Relaxed crystal structures

CrFeGe3 (P-4c2), relaxed in r2SCAN:
{"group": "P-4c2", "cell": {"a": 5.685, "c": 9.081}, "sites": [["Cr", "2b", 0.5, 0.5, 0.25], ["Cr", "2c", 0, 0, 0], ["Fe", "4i", 0, 0.5, 0.1252], ["Ge", "4e", 0.1688, 0.1688, 0.25], ["Ge", "8j", 0.3383, 0.2074, 0.5862]]}

ReMnGe3 (P-4c2), relaxed in r2SCAN:
{"group": "P-4c2", "cell": {"a": 5.743, "c": 9.46}, "sites": [["Re", "2b", 0.5, 0.5, 0.25], ["Re", "2c", 0, 0, 0], ["Mn", "4i", 0, 0.5, 0.122], ["Ge", "4e", 0.1727, 0.1727, 0.25], ["Ge", "8j", 0.349, 0.2173, 0.5826]]}

ReMnGe3 (P-4c2), relaxed in r2SCAN:
{"group": "P-4c2", "cell": {"a": 5.781, "c": 9.249}, "sites": [["Mn", "2b", 0.5, 0.5, 0.25], ["Mn", "2c", 0, 0, 0], ["Re", "4i", 0, 0.5, 0.1298], ["Ge", "4e", 0.1654, 0.1654, 0.25], ["Ge", "8j", 0.3428, 0.205, 0.5909]]}

ReMnGe3 (Pnc2), relaxed in r2SCAN:
{"group": "Pnc2", "cell": {"a": 5.746, "b": 11.55, "c": 9.331}, "sites": [["Re", "2a", 0, 0, 0.575], ["Re", "2a", 0, 0, 0.0574], ["Re", "4c", 0.4946, 0.2522, 0.3228], ["Mn", "2b", 0.5, 0, 0.439], ["Mn", "2b", 0.5, 0, 0.9539], ["Mn", "4c", 0.9937, 0.2509, 0.1986], ["Ge", "4c", 0.2056, 0.4233, 0.2894], ["Ge", "4c", 0.252, 0.5764, 0.7544], ["Ge", "4c", 0.8392, 0.3268, 0.4433], ["Ge", "4c", 0.6646, 0.6654, 0.5853], ["Ge", "4c", 0.1561, 0.1497, 0.422], ["Ge", "4c", 0.3459, 0.8582, 0.6034]]}
